Relaxed crystal structures

CoPO4 (I-4), relaxed in r2SCAN:
{"group": "I-4", "cell": {"a": 4.82, "c": 7.89}, "sites": [["Co", "2c", 0, 0.5, 0.25], ["P", "2a", 0, 0, 0], ["O", "8g", 0.1359, 0.2257, 0.1099]]}

KAgPO4 (C2/c), relaxed in r2SCAN:
{"group": "C2/c", "cell": {"a": 6.18, "b": 10.405, "c": 8.89, "beta": 135.62}, "sites": [["K", "4e", 0, 0.3163, 0.25], ["Ag", "4e", 0, 0.6036, 0.25], ["P", "4e", 0, -0.0074, 0.25], ["O", "8f", 0.9327, 0.0852, 0.3498], ["O", "8f", 0.725, 0.0972, 0.5774]]}

AgPb2(PO4)2 (P-1), relaxed in r2SCAN:
{"group": "P-1", "cell": {"a": 5.257, "b": 6.374, "c": 6.689, "alpha": 101.77, "beta": 95.09, "gamma": 111.14}, "sites": [["Ag", "1a", 0, 0, 0], ["Pb", "2i", 0.3543, 0.673, 0.2886], ["P", "2i", 0.3564, 0.7058, 0.7869], ["O", "2i", 0.1068, 0.7111, 0.893], ["O", "2i", 0.2712, 0.4628, 0.6398], ["O", "2i", 0.406, 0.2581, 0.0355], ["O", "2i", 0.4514, 0.8922, 0.6664]]}

Sr2Au(PO4)2 (C2/m), relaxed in r2SCAN:
{"group": "C2/m", "cell": {"a": 11.792, "b": 5.227, "c": 6.532, "beta": 105.5}, "sites": [["Sr", "4i", 0.3313, 0, 0.2855], ["Au", "2a", 0, 0, 0], ["P", "4i", 0.3506, 0, 0.7831], ["O", "4i", 0.2294, 0, 0.6226], ["O", "4i", 0.4496, 0, 0.6752], ["O", "8j", 0.1435, 0.263, 0.0676]]}
